Relaxed surfaces of TcMgSc8In22S48 (R3)

Miller indices refer to the conventional cell with roughly a = 13.1 Å, c = 35.3 Å. A slab's termination, or an adsorbate's site, needn't be the most stable one. Unless it was free, the lattice is the bulk crystal's, which may come from another functional.

A (0001) slab (22 In, 1 Mg, 48 S, 8 Sc and 1 Tc atoms, net moment 3 μB), relaxed in r2SCAN with the first 32 atoms held:
80
Lattice="13.1054 0 0 -6.5527 11.3497 0 0 0 26.0433" pbc="T T F"
S -0.967 2.072 11.448
S 5.582 2.16 11.441
S 8.444 3.754 11.441
S 5.632 5.436 11.441
S -1.034 5.479 11.448
S 2.325 7.715 11.448
S -1.291 9.506 11.448
S 5.242 9.477 11.448
S -4.275 11.151 11.448
S 1.97 3.78 11.46
S -4.264 7.754 11.46
S 2.294 11.166 11.46
In 0 0 12.637
In 6.589 0.056 12.632
In 3.307 5.616 12.632
In 9.763 5.678 12.632
In -0.011 3.787 13.348
In 3.279 9.447 13.348
In -3.268 9.465 13.348
Mg 6.553 3.783 13.369
S 11.103 0.045 14.417
S 4.558 0.07 14.375
S 1.04 1.711 14.417
S 7.583 1.727 14.423
S 4.257 3.92 14.423
S 10.766 3.912 14.375
S 1.276 5.709 14.407
S 7.819 5.704 14.423
S -2.246 7.39 14.407
S 4.335 7.367 14.375
S 0.97 9.6 14.407
S 7.515 9.593 14.417
S 4.176 0.097 8.415
S 10.725 0.092 8.422
S 1.27 2.016 8.422
S 10.933 3.568 8.415
S 0.936 5.76 8.435
S -2.032 7.659 8.435
S 4.549 7.684 8.415
S 7.664 9.242 8.422
S 1.096 9.28 8.435
S 7.695 2.113 8.588
S 4.535 3.629 8.588
S 7.428 5.608 8.588
In 0 0 8.82
In -3.26 5.651 8.936
In 3.289 5.701 8.936
In -0.029 11.347 8.936
Sc -0.006 3.79 9.712
Sc 3.274 9.45 9.712
Sc -3.268 9.46 9.712
Tc 6.553 3.783 9.906
In 3.267 1.863 10.136
In 9.858 1.898 10.136
In 0 7.566 10.136
In 6.532 7.589 10.136
Sc 0 7.566 15.713
Sc 3.305 1.898 15.788
Sc 9.809 1.913 15.788
Sc 6.544 7.538 15.788
In 0 0 16.243
In 6.537 0.033 16.261
Sc 6.553 3.783 16.348
In 9.808 5.645 16.261
In 3.312 5.672 16.261
In 0.007 3.783 17.137
In -3.28 9.452 17.137
In 3.273 9.464 17.137
S 5.306 1.939 17.363
S 8.773 3.626 17.363
S 5.579 5.785 17.363
S -1.066 5.912 17.444
S 1.966 7.47 17.444
S -0.9 9.317 17.444
S 2.22 0.234 17.474
S 8.763 0.231 17.495
S 11.793 1.805 17.474
S 2.371 3.646 17.495
S 8.524 7.473 17.495
S 5.645 9.311 17.474

A (0001) slab (22 In, 1 Mg, 48 S, 8 Sc and 1 Tc atoms, net moment 3 μB), relaxed in r2SCAN with the first 32 atoms held:
80
Lattice="13.1054 0 0 -6.5527 11.3497 0 0 0 25.9445" pbc="T T F"
S 5.526 2.099 11.422
S 8.524 3.736 11.422
S -0.998 5.485 11.447
S 5.608 5.514 11.422
S 2.301 7.743 11.447
S -1.304 9.471 11.447
S -0.933 2.033 11.454
S 1.959 3.835 11.489
S -4.211 7.736 11.489
S 5.259 9.526 11.454
S -4.326 11.141 11.454
S 2.252 11.129 11.489
In 6.501 0.037 12.565
In 9.823 5.612 12.565
In 3.334 5.702 12.565
Sc 0 0 12.695
In 0.009 3.832 13.341
In 6.553 3.783 13.308
In -3.238 9.426 13.341
In 3.23 9.441 13.341
S 11.101 0.029 14.388
S 4.547 0.054 14.372
S 1.027 1.721 14.388
S 7.581 1.677 14.377
S 4.214 3.946 14.377
S 10.786 3.911 14.372
S 7.863 5.727 14.377
S 4.326 7.385 14.372
S 7.53 9.6 14.388
S 1.199 5.842 14.479
S -2.093 7.39 14.479
S 0.894 9.467 14.479
S 4.183 0.068 8.381
S 7.796 2.009 8.396
S 4.394 3.594 8.396
S 10.955 3.589 8.381
S 7.468 5.748 8.396
S 0.885 5.752 8.419
S -2.014 7.708 8.419
S 4.52 7.693 8.381
S 1.129 9.24 8.419
S 10.812 0.07 8.486
S 1.207 1.952 8.486
S 7.639 9.328 8.486
In -3.262 5.683 8.72
In 3.262 5.683 8.72
In 0 11.333 8.72
Mg 0 0 9.248
Sc 0.02 3.726 9.677
Sc 6.553 3.783 9.67
Sc -3.336 9.469 9.677
Sc 3.316 9.504 9.677
In 9.872 1.843 10.011
In 3.213 1.879 10.011
In 6.574 7.628 10.011
In 0 7.566 10.079
Sc 3.261 1.9 15.698
Sc 9.829 1.874 15.698
Tc 0 7.566 15.702
Sc 6.568 7.576 15.698
In 0 0 16.225
In 6.545 0.02 16.188
In 3.297 5.671 16.188
In 9.816 5.658 16.188
In 0.031 3.794 16.962
In -3.282 9.426 16.962
In 3.252 9.479 16.962
In 6.553 3.783 17.107
S -0.998 5.968 17.328
S 1.883 7.502 17.328
S -0.886 9.23 17.328
S 2.243 0.208 17.424
S 8.758 0.239 17.442
S 5.23 1.801 17.444
S 11.804 1.839 17.424
S 2.38 3.645 17.442
S 8.931 3.628 17.444
S 5.498 5.92 17.444
S 8.519 7.466 17.442
S 5.611 9.303 17.424
